Relaxed surfaces of In3GaSe3 (Pnnm)

Miller indices refer to the conventional cell with roughly a = 15.5 Å, b = 12.3 Å, c = 4.0 Å. A slab's termination, or an adsorbate's site, needn't be the most stable one. Unless it was free, the lattice is the bulk crystal's, which may come from another functional.

A (100) slab (4 Ga, 12 In and 12 Se atoms), relaxed in r2SCAN:
28
Lattice="3.9871 0 0 0 12.342 0 0 0 32.0698" pbc="T T F"
In 1.994 1.534 7.417
Se 1.994 4.393 7.524
Ga 0 4.331 8.992
Se 0 1.897 9.751
In 0 5.656 11.243
In 1.994 1.795 11.64
Se 0 10.478 11.564
Se 1.994 4.295 12.554
In 0 8.097 12.656
In 1.994 11.654 12.963
Se 1.994 8.058 14.458
In 0 4.787 15.024
Se 0 1.869 15.302
Ga 1.994 10.463 15.287
Ga 1.994 1.879 16.782
Se 0 10.473 16.768
In 0 7.555 17.046
Se 1.994 4.284 17.611
In 1.994 0.688 19.106
In 0 4.245 19.413
Se 1.994 8.047 19.516
In 1.994 10.547 20.43
Se 0 1.864 20.506
In 0 6.686 20.827
Se 0 10.445 22.318
Ga 0 8.011 23.078
Se 1.994 7.949 24.546
In 1.994 10.809 24.653

A (100) slab (4 Ga, 12 In and 12 Se atoms), relaxed in r2SCAN:
28
Lattice="3.9871 0 0 0 12.342 0 0 0 28.5104" pbc="T T F"
Se 0 10.404 7.029
In 0 7.619 7.787
Se 1.994 3.932 8.081
In 1.994 11.49 8.302
Ga 1.994 1.651 8.995
In 0 4.393 9.807
Se 1.994 7.874 10.11
Se 0 1.81 10.627
In 1.994 10.454 10.956
In 0 6.561 11.53
Se 0 10.427 12.797
In 1.994 1.32 13.107
Se 1.994 4.269 13.362
Ga 0 8.079 13.66
Ga 0 4.263 14.85
Se 1.994 8.073 15.148
In 1.994 11.023 15.403
Se 0 1.915 15.713
In 0 5.781 16.98
In 1.994 1.888 17.555
Se 0 10.532 17.884
Se 1.994 4.468 18.4
In 0 7.949 18.704
Ga 1.994 10.691 19.516
In 1.994 0.852 20.208
Se 1.994 8.41 20.429
In 0 4.723 20.723
Se 0 1.938 21.481
